Relaxed structures: Fm-3m Al(100) on Fm-3m HgPo(100)

13 cells of Al(100) on 5 of HgPo(100), with [05-1] along [01-3]; the film is strained by −3.0% and −3.0% in the plane and +3.5% along its normal. The learned potential PET-MAD placed the film on the substrate, for up to three pairs of terminations. DFT then relaxed up to 6 Å on each side of the interface, with the rest of the substrate held and the rest of the film rigid, and the same atoms of each slab alone.

The interface (Al78Hg20Po20), relaxed in r2SCAN+rVV10:
118
Lattice="4.3998 8.7996 0 -8.7996 4.3998 0 0 0 35.84" pbc="T T F"
Po -4.407 4.396 6.719
Po -0.007 4.396 6.719
Po -4.407 8.796 6.719
Po -0.007 8.796 6.719
Po 4.393 8.796 6.719
Hg -2.205 2.192 6.772
Hg -6.604 6.592 6.772
Hg -2.205 6.592 6.772
Hg 2.195 6.592 6.772
Hg -2.205 10.992 6.772
Hg -8.782 4.401 9.893
Hg -4.382 4.401 9.893
Hg 0.018 4.401 9.893
Hg -4.382 8.801 9.893
Hg 0.018 8.801 9.893
Po -2.184 2.201 9.951
Po -6.584 6.601 9.951
Po -2.184 6.601 9.951
Po 2.216 6.601 9.951
Po -2.184 11 9.951
Hg -2.188 2.186 12.936
Hg -6.589 6.603 12.938
Hg -2.197 6.596 12.903
Hg 2.219 6.597 12.921
Hg -2.179 10.999 12.914
Po -4.386 4.399 13.15
Po -4.403 8.816 13.119
Po 0.037 8.771 13.121
Po 0.001 4.377 13.191
Po -8.775 4.418 13.258
Hg -4.39 4.431 16.125
Po -2.304 6.624 16.135
Hg 0.013 8.644 16.091
Hg -4.319 8.902 16.089
Hg -0.155 4.449 16.154
Po -2.001 10.965 16.165
Hg -4.221 13.095 16.229
Po 2.239 6.548 16.253
Po -2.193 2.036 16.358
Po -6.626 6.756 16.359
Al 0.188 2.11 18.805
Al -3.535 3.194 18.756
Al -7.357 4.12 18.794
Al -1.131 4.476 18.804
Al -4.966 5.437 18.757
Al 1.176 5.802 18.828
Al 3.515 7.23 18.808
Al -0.169 8.198 18.833
Al -3.9 9.251 18.825
Al -2.581 6.836 18.897
Al -6.221 7.876 18.905
Al 2.188 9.58 18.902
Al -1.488 10.587 18.888
Al -0.333 0.253 20.92
Al -1.697 2.623 20.865
Al -5.408 3.645 20.892
Al 0.664 3.971 20.912
Al -3.064 4.985 20.885
Al -6.778 6.004 20.859
Al -0.687 6.329 20.872
Al -4.408 7.362 20.898
Al 1.685 7.679 20.886
Al -2.034 8.715 20.868
Al -5.748 9.748 20.897
Al 0.345 10.062 20.9
Al -3.383 11.101 20.865
Al 0.166 2.116 22.969
Al -3.562 3.133 22.971
Al -7.274 4.144 22.981
Al -1.194 4.483 22.984
Al -4.906 5.498 22.978
Al 1.171 5.842 22.973
Al -2.538 6.854 22.968
Al 3.558 7.183 22.976
Al -6.26 7.871 22.971
Al -0.175 8.204 22.987
Al -3.892 9.219 22.987
Al 2.19 9.556 22.972
Al -1.529 10.569 22.968
Al -0.342 0.252 25.02
Al -1.695 2.622 25.02
Al -5.418 3.637 25.02
Al 0.674 3.975 25.02
Al -3.049 4.991 25.02
Al -6.772 6.006 25.02
Al -0.68 6.344 25.02
Al -4.403 7.36 25.02
Al 1.689 7.698 25.02
Al -2.034 8.713 25.02
Al -5.757 9.729 25.02
Al 0.335 10.067 25.02
Al -3.388 11.083 25.02
Al 0.162 2.11 27.093
Al -3.561 3.126 27.093
Al -7.284 4.141 27.093
Al -1.192 4.479 27.093
Al -4.915 5.495 27.093
Al 1.177 5.833 27.093
Al -2.546 6.849 27.093
Al 3.546 7.187 27.093
Al -6.269 7.864 27.093
Al -0.177 8.202 27.093
Al -3.9 9.218 27.093
Al 2.193 9.556 27.093
Al -1.53 10.572 27.093
Al -0.345 0.247 29.177
Al -1.699 2.616 29.177
Al -5.422 3.632 29.177
Al 0.67 3.97 29.177
Al -3.053 4.985 29.177
Al -6.776 6.001 29.177
Al -0.684 6.339 29.177
Al -4.407 7.354 29.177
Al 1.686 7.693 29.177
Al -2.038 8.708 29.177
Al -5.76 9.724 29.177
Al 0.332 10.062 29.177
Al -3.391 11.077 29.177

The strained slab of Fm-3m Al(100) alone (Al78), relaxed in r2SCAN+rVV10:
78
Lattice="4.3998 8.7996 0 -8.7996 4.3998 0 0 0 24" pbc="T T F"
Al 0.171 2.11 6.816
Al -3.552 3.124 6.816
Al -7.275 4.14 6.816
Al -1.183 4.478 6.816
Al -4.906 5.494 6.816
Al 1.186 5.832 6.816
Al -2.537 6.847 6.816
Al 3.555 7.186 6.816
Al -6.259 7.863 6.816
Al -0.167 8.201 6.816
Al -3.89 9.217 6.816
Al 2.202 9.555 6.816
Al -1.521 10.571 6.816
Al -0.337 0.248 8.879
Al -1.69 2.617 8.879
Al -5.413 3.632 8.879
Al 0.679 3.971 8.879
Al -3.044 4.986 8.879
Al -6.767 6.001 8.879
Al -0.675 6.34 8.879
Al -4.398 7.355 8.879
Al 1.694 7.694 8.879
Al -2.029 8.709 8.879
Al -5.752 9.724 8.879
Al 0.341 10.063 8.879
Al -3.383 11.078 8.879
Al 0.172 2.11 10.977
Al -3.551 3.125 10.977
Al -7.274 4.14 10.977
Al -1.182 4.479 10.977
Al -4.905 5.494 10.977
Al 1.187 5.832 10.977
Al -2.536 6.848 10.977
Al 3.556 7.186 10.977
Al -6.259 7.863 10.977
Al -0.167 8.201 10.977
Al -3.89 9.217 10.977
Al 2.203 9.555 10.977
Al -1.52 10.571 10.977
Al -0.335 0.249 13.019
Al -1.689 2.618 13.019
Al -5.412 3.633 13.019
Al 0.68 3.971 13.019
Al -3.043 4.987 13.019
Al -6.766 6.002 13.019
Al -0.674 6.341 13.019
Al -4.396 7.356 13.019
Al 1.696 7.694 13.019
Al -2.027 8.71 13.019
Al -5.75 9.725 13.019
Al 0.342 10.063 13.019
Al -3.381 11.079 13.019
Al 0.168 2.107 15.093
Al -3.555 3.122 15.093
Al -7.278 4.137 15.093
Al -1.185 4.476 15.093
Al -4.908 5.491 15.093
Al 1.184 5.829 15.093
Al -2.539 6.845 15.093
Al 3.553 7.183 15.093
Al -6.262 7.86 15.093
Al -0.17 8.199 15.093
Al -3.893 9.214 15.093
Al 2.199 9.552 15.093
Al -1.524 10.568 15.093
Al -0.339 0.243 17.176
Al -1.693 2.612 17.176
Al -5.415 3.628 17.176
Al 0.677 3.966 17.176
Al -3.046 4.981 17.176
Al -6.769 5.997 17.176
Al -0.677 6.335 17.176
Al -4.4 7.351 17.176
Al 1.692 7.689 17.176
Al -2.031 8.704 17.176
Al -5.754 9.72 17.176
Al 0.338 10.058 17.176
Al -3.385 11.074 17.176
